Relaxed crystal structures

CaAgBi2 (I4/mmm), relaxed in r2SCAN:
{"group": "I4/mmm", "cell": {"a": 4.594, "c": 20.796}, "sites": [["Ca", "4e", 0, 0, 0.129], ["Ag", "4d", 0, 0.5, 0.25], ["Bi", "4c", 0, 0.5, 0], ["Bi", "4e", 0, 0, 0.3395]]}

Ca2Bi (I4/mmm), relaxed in r2SCAN:
{"group": "I4/mmm", "cell": {"a": 4.84, "c": 16.925}, "sites": [["Ca", "4c", 0, 0.5, 0], ["Ca", "4e", 0, 0, 0.174], ["Bi", "4e", 0, 0, 0.3637]]}

CaLaBi (I4/mmm), relaxed in r2SCAN:
{"group": "I4/mmm", "cell": {"a": 4.771, "c": 17.717}, "sites": [["Ca", "4c", 0, 0.5, 0], ["La", "4e", 0, 0, 0.1785], ["Bi", "4e", 0, 0, 0.3677]]}

CaBi (P63/mmc), relaxed in r2SCAN:
{"group": "P6_3/mmc", "cell": {"a": 4.921, "c": 6.622}, "sites": [["Bi", "2a", 0, 0, 0], ["Ca", "2c", "1/3", "2/3", 0.25]]}
